Relaxed point defects in Ba3Ag2 (R-3)

Each is one defect in a periodic cell, named by the atoms that it adds and removes. Nearby atoms may have rearranged, and its site needn't be the most stable one. Unless it was free, the lattice is the bulk crystal's, which may come from another functional.

One interstitial H atom (Ag6Ba9H, net moment 0.9 μB), relaxed in r2SCAN with the lattice free:
16
Lattice="-5.2484 3.0302 6.4375 -5.2483 -3.0302 -6.4376 -10.4967 -6.0602 6.4376" pbc="T T T"
Ag -8.52 -2.207 -2.046
Ba -14.677 -5.457 1.418
Ba -7.826 -2.819 1.418
Ba -3.718 -0.981 1.418
Ag -11.345 -2.827 2.087
Ag -7.663 0.589 2.087
Ba -10.49 -0.056 4.02
Ag -13.337 -6.747 4.392
Ag -9.612 -3.335 4.392
Ba -17.151 -5.151 5.087
Ba -13.243 -3.277 5.087
Ba -6.324 -0.83 5.087
H -15.738 -3.086 6.106
Ba -5.242 2.974 6.383
Ag -12.462 -3.99 8.525
Ba -15.738 -3.086 8.768
